Relaxed structures: InAs0.5625P0.4375/In0.75Al0.25As0.5P0.5 on InP(001)

Each layer is strained to the substrate's lattice, and an alloy is one quasirandom cell.

A superlattice of the two layers (Al6As27In42P21), relaxed in r2SCAN:
96
Lattice="8.3226 0 0 0 8.3226 0 0 0 35.9355" pbc="T T T"
In 8.303 4.147 0.701
In 8.252 0.017 0.774
In 4.23 0.067 0.791
In 4.18 4.092 0.754
As 2.078 0.022 2.28
P 6.243 0.004 2.328
As 2.068 4.142 2.282
As 6.254 4.162 2.312
In 6.253 2.046 3.826
In 2.121 6.246 3.849
In 6.209 6.281 3.835
In 2.067 2.08 3.876
As 4.18 2.078 5.402
As 8.302 2.076 5.428
P 4.175 6.249 5.363
As 8.315 6.249 5.381
In 4.206 4.219 6.902
In 4.201 8.269 6.912
In 8.276 4.175 6.966
In 8.281 8.31 6.977
As 2.098 4.181 8.457
P 6.221 4.181 8.457
As 2.098 8.305 8.462
P 6.222 8.304 8.462
In 6.198 2.084 9.912
In 2.126 2.079 10.001
In 2.078 6.245 10.05
In 6.239 6.24 9.96
P 4.188 2.073 11.475
As 8.299 2.083 11.489
P 4.185 6.248 11.466
P 8.295 6.241 11.477
In 4.173 4.168 12.922
In 8.314 4.215 13.011
In 4.2 8.315 12.952
In 8.277 8.269 13.006
As 2.12 4.2 14.536
As 6.205 4.187 14.543
As 2.096 8.287 14.506
P 6.22 8.295 14.49
In 6.216 2.016 15.985
In 2.107 2.071 16.036
In 6.175 6.308 16.071
In 2.155 6.258 16.159
As 8.304 2.076 17.53
As 4.181 1.97 17.621
As 8.289 6.236 17.601
P 4.205 6.346 17.693
In 8.294 0.026 19.124
In 8.241 4.123 19.134
In 4.229 4.17 19.065
Al 4.191 8.299 19.06
As 2.204 0.003 20.493
As 6.115 0.107 20.6
As 2.099 4.159 20.558
P 6.206 4.048 20.665
In 6.215 6.208 22.026
In 2.15 2.066 22.093
Al 6.188 2.118 22.065
In 2.116 6.26 22.079
P 8.217 2.087 23.339
P 8.311 6.236 23.443
P 4.282 2.098 23.56
As 4.184 6.23 23.677
In 8.258 0.025 24.831
Al 4.231 0.076 24.887
Al 4.184 4.089 24.937
In 8.309 4.136 24.874
As 2.17 0.03 26.228
P 2.185 4.129 26.247
P 6.149 0.02 26.261
P 6.144 4.143 26.275
In 2.148 6.207 27.749
In 6.181 6.25 27.711
In 2.092 2.114 27.801
In 6.223 2.074 27.758
P 8.304 2.099 29.2
As 8.303 6.215 29.222
As 4.174 2 29.377
As 4.191 6.32 29.406
In 8.296 0.056 30.698
Al 4.187 0.019 30.807
In 8.25 4.094 30.765
In 4.227 4.141 30.874
As 2.149 0.02 32.163
As 6.174 0.118 32.264
As 2.043 4.148 32.287
P 6.274 4.042 32.381
In 6.279 6.229 33.704
In 2.081 2.045 33.81
Al 6.244 2.1 33.766
In 2.037 6.284 33.757
P 4.282 2.071 35.145
P 8.204 2.054 35.152
As 4.174 6.252 35.238
P 8.303 6.27 35.232
